Computed properties of CaPt2ZnSi (P4/nmm)

The starting structure is a guess, made by putting other elements into another crystal's structure, and relaxing or resizing it with learned potentials.

How was it computed?
We optimised the atoms and lattice with plane-wave r2SCAN in our DFT code, keeping the symmetry. For comparison we relaxed it with the hybrid HSE06 (our DFT code), PBEsol (our DFT code) and the machine-learned potential PET-OMat-S.

Computing times, on virtual CPUs of a shared AMD EPYC server
Method | k-points | One run
r2SCAN (our DFT code) | 7×7×3 | 42 s on 1 CPU
PBEsol (our DFT code) | 7×7×3 | 27 s on 1 CPU
r2SCAN-L (VASP) | 7×7×3 | not given
r2SCAN+D3(BJ) (our DFT code) | 7×7×3 | 70 s on 2 CPUs
HSE06 (our DFT code) | 7×7×3 | 60 s on 4 CPUs
PET-OMat-S | n/a | under 1 s on 1 CPU
One run is the wall time to compute the 10-atom cell from scratch, at fixed geometry with those k-points, plus any analysis of its bands, orbitals and charges, which differs between methods.

HSE06 tends to make a metal's bands too wide and its moments too large, so a GGA is often nearer to measurement. The density of states is a broadened average over interpolated bands, and can be 20% or more from the value at the Fermi level itself.

Where are the atoms?
The crystal is tetragonal, P4/nmm (No. 129, origin choice 1), with a = 4.122 Å, c = 10.497 Å. Its sites are Si 2c (0, 1/2, 0.1256); Ca 2c (1/2, 0, 0.2507); Zn 2b (0, 0, 1/2); Pt 2a (0, 0, 0), 2c (0, 1/2, 0.3490).

What does the calculation predict?
Property | Method and value
Formation energy (eV/atom) | r2SCAN gives −0.949, HSE06 gives −0.956, PBEsol gives −0.879, PET-OMat-S gives −0.882
Volume per atom (Å³) | r2SCAN gives 17.84, HSE06 gives 17.98, PBEsol gives 17.53, PET-OMat-S gives 18.28
Density of states at E_F (states/eV per atom) | r2SCAN gives 0.42, HSE06 gives 0.33, PBEsol gives 0.46
Highest phonon at Γ (cm⁻¹) | HSE06 gives 389, PBEsol gives 410, PET-OMat-S gives 395

It has no band gap in r2SCAN. It has none in HSE06 either.

What is known of its stability?
At 0 K, r2SCAN finds almost no stiffness against one strain.